Relaxed structures: amorphous SiO2/HfO2 with an oxide layer of 75% Te and 25% Al

Each slab has the added oxide between SiO2 below and HfO2 above. Learned potentials melted, quenched and relaxed it. DFT then relaxed only its middle, for up to 12 steps.

A slab (Al2Hf24O111Si24Te6), relaxed in r2SCAN:
167
Lattice="10.5 0 0 0 10.5 0 0 0 30" pbc="T T F"
O 9.397 2.346 5.321
O 8.346 4.826 5.328
O 0.727 4.237 5.354
Si 9.644 3.925 5.722
O 1.41 1.772 5.79
O 10.32 10.194 5.811
O 6.551 6.678 5.934
O 3.377 3.662 5.998
Si 10.37 1.303 6.107
Si 1.814 3.294 6.201
O 2.364 9.515 6.315
Si 7.235 5.285 6.444
O 4.699 8.564 6.54
O 6.019 4.172 6.589
Si 0.819 9.331 6.766
O 4.219 6.012 6.859
Si 5.361 7.169 6.926
Si 4.443 4.417 6.982
O 0.429 7.787 7.095
O 9.6 4.135 7.309
Si 3.451 9.07 7.444
O 9.992 1.498 7.688
O 1.483 3.366 7.799
O 7.773 5.666 7.954
O 2.749 7.837 8.281
O 0.869 9.965 8.266
Si 0.24 4.218 8.428
Si 1.226 7.245 8.443
O 4.053 10.207 8.447
O 4.112 3.984 8.506
O 0.948 5.666 8.539
O 5.928 7.349 8.454
Si 10.428 0.563 8.941
Si 7.15 6.556 9.163
O 9.072 10.393 9.496
O 6.428 0.233 9.701
O 9.92 3.714 9.726
O 8.197 7.574 9.899
O 0.674 7.759 9.858
Si 4.848 10.357 9.859
Si 3.596 4.158 10.013
O 0.799 1.212 10.118
O 6.612 5.585 10.347
O 2.22 3.377 10.413
Si 7.86 0.319 10.473
O 3.369 5.707 10.493
O 4.583 8.986 10.698
O 4.211 1.026 10.784
O 4.785 3.599 10.947
O 8.243 1.853 10.952
Si 9.238 3.168 11.113
Si 1.364 2.252 11.226
Si 0.894 7.83 11.442
Si 8.38 8.078 11.457
O 7.805 9.61 11.599
O 2.032 8.962 11.733
O 8.46 4.397 11.795
Si 7.198 5.405 11.855
O 0.051 2.814 11.994
O 9.912 8.143 11.999
Si 3.643 8.856 12.025
Si 3.054 6.057 12.066
O 1.474 6.454 12.121
O 7.629 6.911 12.346
Si 3.832 1.141 12.372
O 2.275 1.573 12.366
Si 4.795 3.826 12.545
O 3.904 7.354 12.575
O 6.122 4.709 12.86
O 3.496 4.753 12.94
O 4.023 10.135 12.972
O 4.689 2.311 13.141
O 8.428 0.919 15.316
O 9.309 3.611 15.38
O 2.944 0.536 15.611
Te 1.249 9.97 15.697
Te 7.226 10.071 15.719
O 0.613 1.591 15.776
O 5.723 0.823 15.853
O 2.247 8.381 15.932
Te 0.521 5.117 16.018
Te 7.671 5.187 15.96
O 9.367 6.124 16.037
Te 9.594 2.194 16.634
O 6.913 6.726 16.755
Te 4.178 0.854 17.014
O 1.188 6.309 17.256
O 4.09 6.61 17.288
O 0.372 3.841 17.419
Al 2.58 7.404 17.388
O 0.605 9.908 17.429
O 7.621 4.136 17.478
O 4.276 9.603 17.529
O 7.596 9.773 17.462
Al 5.634 6.817 17.943
O 2.396 8.148 19.035
O 5.884 8.135 19.141
O 2.459 2.964 19.297
O 5.832 5.587 19.253
O 9.369 8.286 19.302
O 2.457 0.189 19.387
O 5.837 0.217 19.425
O 9.363 0.275 19.382
O 9.37 2.995 19.358
O 5.805 3.054 19.359
O 9.382 5.478 19.43
O 2.408 5.425 19.475
Hf 0.57 9.502 19.509
Hf 0.633 4.192 19.644
Hf 7.669 4.166 19.623
Hf 7.683 9.493 19.585
Hf 4.14 9.464 19.672
Hf 4.091 4.137 19.796
Hf 9.398 6.892 20.831
Hf 2.372 1.585 20.866
Hf 5.882 1.62 20.888
Hf 9.381 1.614 20.881
Hf 2.355 6.842 20.864
Hf 5.914 6.849 20.924
O 0.694 8.013 20.976
O 4.12 7.962 21.035
O 7.616 2.735 21.102
O 0.656 2.757 21.09
O 7.591 8.011 21.05
O 4.107 2.729 21.226
O 0.637 0.211 21.263
O 4.13 0.197 21.336
O 7.631 0.207 21.298
O 0.627 5.485 21.324
O 7.549 5.456 21.287
O 4.205 5.441 21.355
O 2.381 1.354 22.99
O 5.881 1.355 22.991
O 9.374 1.358 22.992
O 2.38 6.605 23.002
O 5.881 6.607 23.003
O 9.373 6.609 23.004
O 2.383 4.08 23.193
O 5.884 4.081 23.195
O 9.383 4.082 23.197
O 2.382 9.327 23.187
O 5.883 9.327 23.19
O 9.381 9.329 23.19
Hf 0.632 5.195 23.487
Hf 4.134 5.194 23.487
Hf 7.632 5.198 23.49
Hf 0.632 10.443 23.473
Hf 4.134 10.442 23.473
Hf 7.631 10.445 23.476
Hf 2.383 2.605 24.576
Hf 5.883 2.604 24.578
Hf 9.382 2.606 24.579
Hf 2.382 7.861 24.582
Hf 5.882 7.86 24.585
Hf 9.381 7.862 24.586
O 0.631 1.312 24.944
O 4.132 1.311 24.945
O 7.63 1.312 24.95
O 0.636 3.753 25.01
O 4.133 3.751 25.009
O 7.634 3.753 25.011
O 0.629 6.566 24.957
O 4.131 6.565 24.959
O 7.629 6.566 24.965
O 0.633 9.008 25.004
O 4.131 9.007 25.005
O 7.632 9.009 25.007

A slab (Al2Hf24O111Si24Te6), relaxed in r2SCAN:
167
Lattice="10.5 0 0 0 10.5 0 0 0 30" pbc="T T F"
O 9.19 0.723 5.396
O 6.332 1.3 5.375
O 3.861 0.31 5.539
O 1.359 10.039 5.622
O 3.289 8.157 5.802
O 3.444 5.372 5.955
Si 7.74 1.018 6.149
Si 4.929 1.329 6.229
Si 2.856 9.693 6.184
Si 10.483 0.13 6.267
O 4.402 2.863 6.309
Si 3.821 6.833 6.581
O 5.456 6.79 6.598
Si 3.469 4.04 6.904
O 7.414 4.981 6.868
O 7.447 10.14 6.931
O 1.947 3.514 6.954
O 8.003 7.577 6.964
O 0.426 1.409 7.137
O 7.867 2.301 7.136
O 9.841 3.925 7.102
O 9.927 9.384 7.14
Si 6.879 6.454 7.293
Si 0.567 2.962 7.528
Si 8.284 3.799 7.564
Si 8.409 9.022 7.569
O 5.157 0.792 7.762
O 3.045 9.826 7.815
O 3.082 6.84 8.059
O 3.98 4.497 8.409
O 5.314 8.679 8.583
Si 4.472 10.071 8.588
O 6.716 6.516 8.912
O 0.556 2.949 9.146
O 8.104 3.951 9.156
Si 3.44 5.818 9.23
O 8.279 9.181 9.161
Si 5.759 7.557 9.682
O 2.194 5.334 10.124
O 4.381 0.043 10.155
O 4.508 6.626 10.178
O 1.166 0.369 10.276
Si 0.849 1.961 10.43
Si 7.974 9.086 10.704
Si 7.855 4.128 10.759
O 6.544 8.321 10.862
O 2.126 2.748 11.07
O 6.421 4.851 11.054
O 2.461 8.548 11.133
O 8.037 0.096 11.261
O 9.122 8.158 11.308
Si 2.294 4.319 11.379
O 10.105 1.947 11.473
O 7.704 2.683 11.505
O 9.088 4.964 11.454
Si 1.671 9.862 11.505
Si 4.283 0.104 11.783
O 3.809 4.491 11.944
Si 8.645 1.432 11.958
O 2.758 0.342 12.304
O 5.27 1.331 12.278
Si 5.331 4.996 12.25
O 1.106 4.689 12.415
O 4.797 9.252 12.588
O 0.473 9.502 12.598
Si 10.104 5.28 12.688
Si 9.824 8.332 12.749
O 5.323 6.506 12.856
O 10.393 6.838 13.036
Te 3.762 7.692 13.042
O 5.899 3.991 13.402
O 8.564 1.152 13.541
O 8.739 8.796 13.819
Te 5.888 2.169 13.904
O 9.482 4.578 14.03
Al 8.313 10.266 14.601
O 4.196 1.996 14.681
Te 2.585 3.317 14.845
O 3.785 4.749 14.797
O 3.992 8.035 14.861
O 6.623 10.495 15.169
O 1.206 4.824 15.387
Si 10.029 4.703 15.562
O 1.199 8.429 16.029
O 9.458 10.274 15.965
Te 5.099 9.796 16.108
O 9.916 6.186 16.246
Te 0.787 10.244 16.198
Te 4.933 5.49 16.363
O 2.577 2.791 16.615
O 9.65 3.525 16.563
O 5.738 3.802 16.626
Hf 1.302 6.465 16.78
O 6.093 8.393 16.788
O 3.129 5.485 17.188
O 5.146 0.011 17.969
O 0.543 10.21 18.076
O 0.868 5.029 18.274
O 5.353 5.562 18.303
Hf 2.589 3.571 18.517
O 7.995 4.815 18.483
O 7.933 2.296 18.56
O 0.929 2.419 18.634
Hf 9.606 3.557 18.636
O 1.22 7.654 18.607
O 8.025 10.006 18.61
O 4.418 2.686 18.727
Hf 6.311 3.639 18.732
O 8.043 7.543 18.688
O 4.293 7.961 18.834
Hf 6.312 8.79 18.843
Hf 9.632 8.819 18.97
Al 2.72 8.55 19.298
O 2.714 10.239 19.728
Hf 4.507 1.03 19.951
O 2.838 5.019 19.979
Hf 7.936 0.927 20.065
Hf 0.972 0.992 20.054
Hf 0.983 6.079 20.109
Hf 7.97 6.057 20.076
Hf 4.556 6.232 20.068
O 9.784 4.934 20.252
O 6.106 10.235 20.288
O 6.221 4.906 20.401
O 9.846 10.18 20.365
O 2.684 2.18 20.508
O 6.234 2.226 20.471
O 9.693 2.209 20.47
O 6.253 7.475 20.515
O 9.835 7.469 20.512
O 2.658 7.452 20.651
O 0.986 1.065 22.191
O 4.482 1.065 22.193
O 7.985 1.065 22.192
O 0.986 6.316 22.195
O 4.483 6.315 22.196
O 7.982 6.317 22.196
O 0.983 3.587 22.384
O 4.484 3.587 22.389
O 7.984 3.587 22.387
O 0.983 8.836 22.387
O 4.487 8.839 22.385
O 7.983 8.837 22.39
Hf 2.733 2.469 22.677
Hf 6.233 2.47 22.677
Hf 9.734 2.469 22.676
Hf 2.735 7.719 22.68
Hf 6.232 7.718 22.682
Hf 9.734 7.719 22.681
Hf 0.984 5.052 23.774
Hf 4.483 5.053 23.777
Hf 7.984 5.053 23.775
Hf 0.984 10.304 23.773
Hf 4.485 10.304 23.774
Hf 7.984 10.302 23.775
O 2.732 1.093 24.149
O 6.235 1.087 24.144
O 9.733 1.089 24.145
O 9.734 6.34 24.149
O 2.731 3.901 24.203
O 6.235 3.898 24.206
O 9.734 3.899 24.204
O 2.733 6.343 24.152
O 6.231 6.338 24.152
O 6.233 9.147 24.211
O 9.735 9.149 24.207
O 2.735 9.153 24.202

A slab (Al2Hf24O111Si24Te6), relaxed in r2SCAN:
167
Lattice="10.5 0 0 0 10.5 0 0 0 30" pbc="T T F"
O 3.067 4.83 5.426
O 5.625 4.54 5.546
O 4.667 7.1 5.494
O 2.52 8.545 5.621
O 5.421 1.825 5.806
O 1.335 2.779 5.835
Si 4.436 5.567 5.94
O 4.965 9.688 5.939
O 0.708 10.421 5.878
O 0.04 7.7 5.956
O 9.241 5.176 6.066
Si 4.02 8.399 6.23
O 3.071 0.876 6.327
O 7.597 3.036 6.305
Si 1.106 8.886 6.338
Si 1.522 1.25 6.441
Si 5.995 3.208 6.411
Si 2.011 4.146 6.468
Si 4.64 0.647 6.572
Si 10.241 6.297 6.734
O 1.077 5.396 6.922
Si 8.636 4.002 7.036
O 4.352 5.691 7.561
O 9.753 3.099 7.777
O 2.792 3.655 7.821
O 5.402 3.393 7.935
O 3.855 8.33 7.86
O 1.115 1.322 7.986
O 1.316 8.785 7.965
O 5.012 0.699 8.156
O 7.817 4.798 8.192
O 9.558 6.74 8.153
Si 4.153 4.334 8.42
Si 10.461 2.067 8.794
Si 2.661 8.774 8.882
Si 8.626 5.834 9.121
O 9.376 0.89 9.184
Si 4.889 10.345 9.541
O 6.009 9.129 9.604
O 3.3 10.033 9.652
O 7.727 6.985 9.888
O 4.084 4.426 9.996
O 2.319 7.678 10.034
O 0.352 2.853 10.143
O 9.552 5.116 10.191
O 5.236 6.706 10.193
Te 7.936 1.138 10.393
Si 6.407 7.762 10.44
O 5.281 0.71 10.849
O 8.276 2.944 10.753
Si 9.749 3.731 10.966
Si 4.662 5.48 11.093
Si 2.329 7.254 11.617
O 3.143 1.706 11.818
O 8.776 0.431 11.881
O 3.472 6.14 11.921
O 5.768 4.813 12.018
O 6.497 8.18 12.024
O 0.988 6.58 12.155
Si 4.584 1.168 12.279
O 0.643 1.465 12.532
O 9.913 4.018 12.504
O 2.779 8.567 12.457
O 2.003 3.822 12.691
Si 2.055 2.231 12.9
O 5.624 2.173 12.921
Si 9.817 0.821 13.143
O 9.137 7.5 13.104
Te 8.189 5.729 13.179
O 4.358 10.435 13.287
Al 5.801 3.794 13.451
Hf 0.924 5.166 13.59
Si 6.404 8.104 13.676
O 10.121 9.86 13.736
Si 3.565 9.113 13.75
O 7.425 4.04 14.125
O 9.06 1.683 14.235
O 6.803 6.603 14.189
O 4.87 8.213 14.201
Si 9.157 8.649 14.217
O 2.515 1.853 14.386
O 7.556 9.075 14.351
O 4.626 4.377 14.561
O 9.459 5.434 14.581
O 2.361 6.044 14.684
O 2.493 9.219 14.971
O 0.584 3.631 15.098
Hf 9.116 3.366 15.241
O 9.974 8.223 15.595
Al 1.956 2.736 15.776
Te 3.764 5.468 15.784
Te 1.075 9.126 16.304
O 2.913 4.018 16.521
O 1.784 7.606 17.042
O 1.538 1.732 17.076
O 8.927 2.808 17.072
O 10.407 8.639 18.747
O 7.266 0.609 18.8
O 3.169 5.816 18.834
O 3.309 0.451 18.886
Hf 8.647 2.015 18.886
O 6.88 3.212 18.907
O 7.339 5.922 18.871
O 10.457 6.048 18.948
O 7.08 8.461 18.927
O 10.428 0.987 19.01
Hf 1.863 1.818 18.975
O 3.535 3.076 18.995
Hf 1.696 7.285 19.136
O 3.526 8.314 19.073
Te 5.248 2.118 19.216
Te 5.312 7.414 19.189
Hf 8.799 7.351 19.299
O 1.474 3.543 20.164
O 8.926 3.576 20.237
Hf 3.338 4.632 20.349
Hf 7.085 4.678 20.355
Hf 7.117 9.968 20.423
Hf 10.463 10.018 20.425
Hf 10.491 4.808 20.515
Hf 3.395 9.829 20.479
O 5.231 3.569 20.625
O 1.635 8.756 20.613
O 5.319 8.794 20.613
O 5.267 6.124 20.741
O 5.29 0.869 20.827
O 8.799 8.783 20.751
O 1.742 0.785 20.911
O 8.709 0.846 20.924
O 1.732 6.051 20.935
O 8.752 6.096 20.96
O 3.491 4.95 22.564
O 6.991 4.951 22.562
O 10.494 4.952 22.563
O 3.491 10.2 22.562
O 6.993 10.201 22.56
O 10.493 10.202 22.561
O 3.493 2.228 22.757
O 6.992 2.228 22.755
O 10.494 2.229 22.756
O 3.493 7.477 22.759
O 6.994 7.477 22.755
O 10.494 7.478 22.756
Hf 1.743 1.115 23.046
Hf 5.242 1.115 23.045
Hf 8.743 1.115 23.044
Hf 1.742 6.364 23.048
Hf 5.243 6.364 23.047
Hf 8.744 6.364 23.047
Hf 3.493 3.7 24.147
Hf 6.993 3.7 24.146
Hf 10.494 3.7 24.145
Hf 3.494 8.95 24.147
Hf 6.994 8.95 24.143
Hf 10.493 8.951 24.146
O 1.74 4.995 24.523
O 5.243 4.996 24.522
O 8.743 4.993 24.519
O 1.741 10.245 24.52
O 5.244 10.246 24.519
O 8.741 10.244 24.517
O 1.744 2.553 24.57
O 5.243 2.554 24.57
O 8.742 2.553 24.569
O 1.743 7.804 24.572
O 5.245 7.805 24.57
O 8.743 7.803 24.571

A slab (Al2Hf24O111Si24Te6), relaxed in r2SCAN:
167
Lattice="10.5 0 0 0 10.5 0 0 0 30" pbc="T T F"
O 4.816 9.271 5.419
O 5.303 1.534 5.545
O 2.946 6.941 5.642
O 7.318 10.379 5.63
O 1.127 8.597 5.733
O 5.71 4.229 5.846
Si 5.718 0.02 5.993
O 1.994 0.681 6.062
O 5.503 6.865 6.127
Si 4.252 7.87 6.135
O 0.053 6.23 6.209
O 7.854 5.862 6.345
Si 1.434 7.113 6.328
O 9.991 10.393 6.336
Si 5.011 2.874 6.427
O 3.381 3.003 6.393
O 0.699 2.908 6.503
Si 8.499 0.38 6.642
O 8.59 2.023 6.62
Si 6.28 5.552 6.633
Si 1.025 9.971 6.561
Si 2.096 2.129 6.818
Si 9.253 5.872 7.177
Si 9.8 2.844 7.35
O 5.594 0.103 7.616
O 3.852 8.416 7.602
O 9.397 4.352 7.716
O 1.685 7.072 7.947
O 5.571 2.79 7.972
O 1.512 9.627 8.091
O 8.112 10.235 8.085
O 6.005 5.307 8.234
O 2.183 1.842 8.423
O 9.069 6.907 8.441
Si 2.499 8.381 8.483
O 10.091 1.973 8.686
Si 6.66 10.375 8.798
Si 5.738 3.947 9.111
Si 1.047 2.087 9.556
O 6.326 9.023 9.664
O 7.03 3.648 10.008
O 4.364 4.079 9.982
Si 9.456 6.599 10.025
O 6.26 0.886 10.052
O 2.652 8.414 10.077
O 1.734 3.364 10.343
O 9.209 5.055 10.465
O 0.467 7.012 10.492
O 0.636 1.013 10.69
O 8.477 7.56 10.843
Si 3.228 3.546 11.049
O 8.759 10.27 11.037
Si 8.222 3.896 11.054
Si 1.622 7.876 11.22
Te 5.455 10.004 11.223
O 9.005 2.489 11.319
Si 9.716 1.038 11.484
O 3.696 2.179 11.732
Si 8.275 8.87 11.71
O 0.998 9.126 12.076
O 6.73 8.876 12.22
O 3.07 4.634 12.267
O 2.54 7.12 12.261
O 7.593 4.443 12.439
O 5.91 0.721 12.663
O 10.061 0.727 13.04
Si 3.455 6.025 12.99
O 5.002 6.353 13.067
O 9.057 8.658 13.142
Al 4.633 1.827 13.153
O 5.543 3.228 13.721
Te 0.157 9.477 13.75
Si 6.911 4.033 13.855
O 3.563 0.784 14.147
O 4.575 8.78 14.079
O 0.411 7.421 14.499
Hf 5.986 7.447 14.512
O 8.153 3.134 14.604
O 2.884 6.079 14.589
Te 7.457 0.343 14.707
O 0.626 2.965 14.76
O 6.803 5.362 14.803
Si 3.751 9.876 14.904
O 2.331 9.025 15.204
O 7.082 9.062 15.155
Te 2.307 3.396 15.527
O 6.163 1.342 15.595
Te 9.492 4.072 15.639
Te 1.819 7.225 15.711
O 8.731 0.455 16.14
O 5.605 6.92 16.339
O 4.372 10.101 16.378
O 2.918 2.029 16.653
Al 6.371 5.296 16.686
O 1.454 4.454 16.855
O 9.837 2.768 16.971
O 8.06 4.62 16.951
O 5.333 3.821 17.099
Hf 4.895 1.564 17.168
Si 9.035 1.377 17.441
O 3.206 7.528 18.11
Hf 4.501 9.012 18.194
O 7.796 2.025 18.268
O 5.894 0.213 18.353
O 10.047 0.574 18.364
O 6.502 5.623 18.595
O 10.002 5.515 18.685
O 3.169 10.275 18.718
Hf 1.115 4.211 19.016
Hf 8.262 4.155 19.017
O 3.053 4.976 18.965
O 4.401 2.294 19.09
Hf 4.948 4.231 19.126
O 1.649 2.404 19.645
O 9.815 3.186 19.786
O 5.03 8.013 19.897
O 6.615 3.293 19.989
Hf 2.988 6.784 20.01
O 1.262 7.78 20.03
O 8.336 7.885 19.957
Hf 6.596 1.247 20.055
Hf 3.061 1.038 20.187
Hf 10.268 1.258 20.215
Hf 10.046 6.856 20.238
Hf 6.673 6.887 20.289
O 8.356 0.5 20.665
O 1.269 5.348 20.695
O 8.269 5.406 20.699
O 4.885 5.521 20.721
O 1.322 0.13 20.781
O 4.913 0.342 20.796
O 3.098 1.433 22.352
O 6.594 1.43 22.354
O 10.098 1.429 22.358
O 3.1 6.683 22.36
O 6.596 6.679 22.363
O 10.095 6.679 22.363
O 10.095 9.403 22.549
O 3.093 4.156 22.555
O 6.594 4.155 22.554
O 10.099 4.152 22.554
O 3.094 9.408 22.558
O 6.597 9.402 22.553
Hf 1.344 0.019 22.839
Hf 4.847 0.017 22.84
Hf 8.345 0.018 22.84
Hf 1.346 5.268 22.847
Hf 4.844 5.269 22.848
Hf 8.348 5.269 22.845
Hf 3.095 2.68 23.94
Hf 6.594 2.682 23.938
Hf 10.096 2.683 23.941
Hf 3.095 7.933 23.944
Hf 6.597 7.931 23.945
Hf 10.096 7.935 23.942
O 1.353 1.387 24.313
O 4.847 1.387 24.312
O 8.339 1.39 24.31
O 1.352 6.64 24.316
O 4.846 6.636 24.322
O 8.348 6.639 24.318
O 1.344 3.827 24.373
O 4.841 3.827 24.368
O 8.347 3.829 24.365
O 1.341 9.08 24.367
O 4.847 9.077 24.366
O 8.347 9.081 24.366

A slab (Al2Hf24O111Si24Te6), relaxed in r2SCAN:
167
Lattice="10.5 0 0 0 10.5 0 0 0 30" pbc="T T F"
O 3.835 1.949 5.446
O 5.42 7.312 5.445
O 4.566 9.791 5.528
O 7.179 9.641 5.606
O 4.214 4.76 5.693
O 2.009 0.063 5.88
O 0.617 8.298 5.937
O 9.753 10.49 5.938
O 2.869 7.014 5.984
Si 5.799 8.831 6.011
Si 3.579 0.453 6.089
O 0.619 5.64 6.072
Si 4.319 6.324 6.188
O 7.817 1.751 6.295
Si 3.627 3.347 6.292
Si 8.202 0.136 6.418
Si 0.658 9.84 6.434
O 2.006 3.444 6.47
Si 1.352 7.005 6.532
O 9.778 3.491 6.58
Si 0.667 4.243 6.902
Si 8.435 2.931 7.28
O 5.976 8.555 7.604
O 3.978 0.544 7.667
O 4.425 3.103 7.688
O 7.401 4.099 7.803
O 4.625 6.351 7.791
O 0.725 9.852 8.043
O 8.092 10.269 8.013
O 1.272 7.04 8.166
Si 4.677 1.736 8.526
O 0.771 4.534 8.501
O 8.822 2.155 8.647
Si 5.634 7.336 8.617
O 6.238 1.427 8.85
Si 7.788 0.97 9.061
O 6.863 6.361 9.067
Si 6.981 4.777 9.222
Si 1.564 5.725 9.213
O 3.014 5.011 9.562
Si 1.295 9.84 9.555
O 2.88 9.474 9.661
O 5.569 4.264 9.777
O 3.906 2.276 9.875
O 4.878 7.828 9.956
O 1.1 0.841 10.101
Si 4.058 3.9 10.167
O 8.091 4.559 10.372
O 0.52 8.793 10.536
O 7.926 0.695 10.639
O 0.895 6.169 10.593
Si 3.764 8.681 10.77
Si 1.075 7.545 11.428
Si 0.867 1.585 11.505
O 9.882 2.152 11.54
O 1.75 2.931 11.623
O 2.697 7.756 11.611
O 4.029 4.01 11.816
O 4.566 9.626 11.791
Si 8.447 1.552 11.936
Si 7.874 4.484 11.972
O 7.602 2.918 12.312
O 6.507 5.278 12.423
O 1.204 0.54 12.726
Si 2.839 3.36 12.723
O 9.111 5.199 12.725
O 0.254 7.345 12.794
O 8.529 0.652 13.228
Si 4.861 9.791 13.396
O 3.257 2.021 13.553
Te 5.078 5.554 13.642
O 5.783 0.542 13.717
O 2.353 4.563 13.687
Si 9.722 6.409 13.661
O 5.634 8.46 13.963
O 3.403 9.877 14.13
O 8.555 7.314 14.277
Te 2.08 0.809 14.435
Al 7.33 0.666 14.464
O 4.921 3.863 14.479
O 0.916 2.499 14.9
O 0.035 5.711 14.869
O 6.202 6.074 15.035
Hf 1.318 4.306 15.323
Hf 6.994 7.972 15.319
Te 7.407 3.853 15.435
O 7.803 9.813 15.479
O 7.383 2.009 15.577
O 3.786 1.669 16.214
Al 4.436 3.392 16.268
Te 9.731 9.627 16.541
O 2.934 4.382 16.551
O 6.055 4.02 16.759
O 8.672 4.238 16.796
O 5.737 7.972 16.987
O 8.682 8.116 17.141
O 9.106 0.68 17.35
Te 4.043 7.928 17.721
O 4.634 10.103 18.023
Te 3.37 1.106 18.059
O 0.488 9.484 18.07
O 4.215 2.867 18.299
O 4.183 6.072 18.332
O 1.543 2.871 18.522
O 1.441 6.05 18.473
Hf 7.871 4.411 18.636
O 6.786 2.614 18.719
Hf 2.688 4.546 18.729
O 6.766 6.177 18.65
O 7.271 9.731 18.947
Hf 8.151 1.144 19.04
Hf 8.05 7.735 19.058
O 9.153 5.87 19.31
O 9.191 3.046 19.379
O 4.458 8.125 19.608
O 4.318 1.019 20.002
Hf 0.455 2.526 20.136
Hf 5.394 6.138 20.116
Hf 0.415 6.392 20.107
Hf 0.548 9.68 20.09
Hf 5.601 9.847 20.062
O 9.691 0.721 20.188
Hf 5.386 2.774 20.158
O 9.632 8.179 20.152
O 4.145 4.474 20.278
O 1.639 0.889 20.604
O 1.34 4.476 20.576
O 6.722 4.476 20.573
O 6.699 7.886 20.647
O 1.635 7.999 20.622
O 6.77 1.031 20.678
O 0.352 2.706 22.27
O 5.598 2.722 22.269
O 0.356 6.209 22.272
O 5.601 6.211 22.269
O 0.349 9.715 22.265
O 5.599 9.709 22.262
O 2.876 2.716 22.469
O 8.126 2.715 22.464
O 2.879 6.213 22.465
O 8.131 6.209 22.459
O 2.876 9.714 22.457
O 8.123 9.711 22.468
Hf 1.764 7.964 22.749
Hf 1.761 0.963 22.751
Hf 7.014 0.963 22.751
Hf 1.763 4.464 22.756
Hf 7.01 4.464 22.754
Hf 7.012 7.958 22.75
Hf 4.347 9.713 23.845
Hf 9.6 9.71 23.85
Hf 4.347 2.715 23.855
Hf 9.597 2.711 23.852
Hf 4.349 6.214 23.855
Hf 9.597 6.209 23.852
O 0.39 0.958 24.224
O 5.64 0.965 24.217
O 0.39 4.459 24.226
O 5.641 4.466 24.229
O 0.391 7.966 24.218
O 5.641 7.964 24.221
O 3.2 0.962 24.276
O 8.45 0.964 24.278
O 3.2 4.467 24.286
O 8.449 4.464 24.28
O 3.2 7.967 24.276
O 8.45 7.956 24.278
